Relaxed structures from a DFT study of 4H-SiC (P63mc) with B on 2.08% of the Si sites (1.0×10²¹ cm⁻³); periodic array of neutral dopants, site beside 4 C (hexagonal), at the undoped r2SCAN lattice

They can include metastable forms, forms that only their symmetry keeps from distorting, and reference structures, such as a clean host or a free molecule. Many lattices were held, and may come from another functional.

A doped cell (1 B, 48 C and 47 Si atoms), relaxed in r2SCAN on the undoped crystal's lattice:
96
Lattice="0 0 -10.0772 -9.2335 -5.3309 0 -9.2335 5.3309 0" pbc="T T T"
Si -7.7 -2.671 -10.074
Si -15.396 -0.002 -10.074
Si -12.31 0.007 -10.074
Si -9.235 0.007 -10.074
Si -6.148 -0.002 -10.074
Si -4.611 2.66 -10.074
Si -3.056 -0.013 -10.038
Si -0.022 -0.013 -10.038
Si -10.772 2.691 -10.038
C -10.772 -2.663 -8.19
C -7.707 -2.677 -8.186
C -4.619 -2.667 -8.19
C -15.405 -0.005 -8.186
C -12.308 0.017 -8.186
C -9.237 0.017 -8.186
C -6.139 -0.005 -8.186
C -7.692 2.664 -8.19
C -4.604 2.654 -8.186
C -2.98 -0.057 -8.149
C -0.098 -0.057 -8.149
C -10.772 2.779 -8.149
Si -9.257 -3.593 -7.559
Si -6.159 -3.556 -7.558
Si -13.85 -0.888 -7.557
Si -10.772 -0.885 -7.558
Si -7.695 -0.888 -7.557
Si -4.571 -0.89 -7.559
B -1.539 -0.888 -7.558
Si -3.054 1.738 -7.559
Si -12.289 1.817 -7.559
Si -9.255 1.817 -7.559
Si -6.152 1.775 -7.558
Si -7.74 4.441 -7.559
C -1.539 -0.888 -5.781
C -12.309 -3.554 -5.664
C -9.236 -3.554 -5.664
C -6.157 -3.555 -5.662
C -13.85 -0.888 -5.661
C -10.772 -0.887 -5.662
C -7.695 -0.888 -5.661
C -4.615 -0.891 -5.664
C -12.313 1.779 -5.664
C -9.232 1.779 -5.664
C -6.154 1.776 -5.662
C -7.696 4.44 -5.664
Si -3.052 -0.015 -5.076
Si -0.026 -0.015 -5.076
Si -10.772 2.696 -5.076
Si -10.772 -2.667 -5.04
Si -7.699 -2.669 -5.04
Si -4.615 -2.665 -5.04
Si -15.395 -0.002 -5.04
Si -12.31 0.006 -5.04
Si -9.234 0.006 -5.04
Si -6.15 -0.002 -5.04
Si -7.696 2.666 -5.04
Si -4.612 2.662 -5.04
C -3.07 -0.005 -3.168
C -0.008 -0.005 -3.168
C -10.772 2.675 -3.168
C -10.772 -2.665 -3.149
C -7.697 -2.668 -3.148
C -4.617 -2.666 -3.149
C -15.393 -0.001 -3.148
C -12.311 0.004 -3.148
C -9.234 0.004 -3.148
C -6.152 -0.001 -3.148
C -7.694 2.665 -3.149
C -4.614 2.663 -3.148
Si -7.707 -4.45 -2.519
Si -12.31 -1.775 -2.518
Si -9.235 -1.775 -2.518
Si -6.157 -1.779 -2.518
Si -3.073 -1.774 -2.522
Si -13.853 0.889 -2.518
Si -10.772 0.903 -2.519
Si -7.692 0.889 -2.518
Si -4.605 0.881 -2.519
Si -1.539 0.883 -2.522
Si -9.238 3.557 -2.522
Si -6.155 3.551 -2.518
C -7.709 -4.451 -0.615
C -12.31 -1.773 -0.623
C -9.235 -1.773 -0.623
C -6.158 -1.78 -0.623
C -3.077 -1.777 -0.626
C -13.855 0.888 -0.623
C -10.772 0.905 -0.615
C -7.69 0.888 -0.623
C -4.602 0.88 -0.615
C -1.539 0.888 -0.626
C -9.234 3.554 -0.626
C -6.153 3.551 -0.623
Si -10.772 -2.667 0.001
Si -4.615 -2.665 0.001
Si -7.696 2.666 0.001

A doped cell (1 B, 48 C and 47 Si atoms), relaxed in r2SCAN on the undoped crystal's lattice:
96
Lattice="0 0 -10.0772 -9.2335 -5.3309 0 -9.2335 5.3309 0" pbc="T T T"
B 0 0 -10.062
C 0 0 -8.306
C -10.772 -2.667 -8.19
C -7.695 -2.667 -8.19
C -4.617 -2.665 -8.188
C -15.391 0 -8.19
C -12.311 0 -8.188
C -9.233 0 -8.188
C -6.156 0 -8.188
C -3.076 0 -8.19
C -10.771 2.667 -8.19
C -7.696 2.667 -8.19
C -4.617 2.666 -8.188
Si -9.233 -3.583 -7.592
Si -6.159 -3.556 -7.559
Si -13.855 -0.887 -7.558
Si -10.771 -0.893 -7.558
Si -7.696 -0.893 -7.558
Si -4.612 -0.887 -7.558
Si -1.513 -0.874 -7.592
Si -12.308 1.781 -7.558
Si -9.233 1.781 -7.559
Si -6.159 1.781 -7.558
Si -3.075 1.775 -7.559
Si -7.72 4.457 -7.592
C -9.233 -3.561 -5.68
C -6.155 -3.554 -5.663
C -13.853 -0.887 -5.661
C -10.772 -0.892 -5.661
C -7.694 -0.892 -5.661
C -4.614 -0.887 -5.661
C -1.532 -0.885 -5.68
C -12.309 1.778 -5.661
C -9.233 1.776 -5.663
C -6.158 1.778 -5.661
C -3.079 1.777 -5.663
C -7.701 4.446 -5.68
Si -10.768 -2.674 -5.039
Si -7.699 -2.674 -5.039
Si -4.616 -2.665 -5.038
Si -15.398 0 -5.039
Si -12.311 0 -5.037
Si -9.233 -0.001 -5.038
Si -6.156 0 -5.037
Si -3.069 0 -5.039
Si 0 0 -5.045
Si -10.768 2.673 -5.039
Si -7.699 2.673 -5.039
Si -4.617 2.666 -5.038
C 0 0 -3.165
C -10.768 -2.674 -3.145
C -7.699 -2.674 -3.145
C -4.618 -2.666 -3.15
C -15.399 0.001 -3.145
C -12.311 0 -3.147
C -9.233 0.001 -3.15
C -6.156 0 -3.147
C -3.068 0.001 -3.145
C -10.767 2.674 -3.145
C -7.7 2.674 -3.145
C -4.616 2.665 -3.15
Si -7.719 -4.457 -2.482
Si -12.306 -1.782 -2.517
Si -9.233 -1.778 -2.515
Si -6.161 -1.782 -2.517
Si -3.077 -1.776 -2.515
Si -13.857 0.886 -2.517
Si -10.771 0.896 -2.517
Si -7.696 0.896 -2.517
Si -4.609 0.886 -2.517
Si -1.514 0.874 -2.482
Si -9.233 3.582 -2.482
Si -6.157 3.555 -2.515
C -7.796 -4.501 -0.585
C -12.298 -1.789 -0.623
C -9.233 -1.775 -0.623
C -6.168 -1.789 -0.623
C -3.08 -1.778 -0.623
C -1.438 0.83 -0.585
C -13.867 0.883 -0.623
C -10.768 0.906 -0.623
C -7.699 0.906 -0.623
C -4.6 0.883 -0.623
C -6.154 3.553 -0.623
C -9.233 3.671 -0.585
Si -10.75 -2.707 -0.001
Si -7.716 -2.707 -0.001
Si -4.619 -2.667 0
Si -15.436 0.002 -0.001
Si -12.311 0 0
Si -9.233 0.003 0
Si -6.156 0 0
Si -3.031 0.002 -0.001
Si -10.748 2.705 -0.001
Si -7.719 2.705 -0.001
Si -4.614 2.664 0
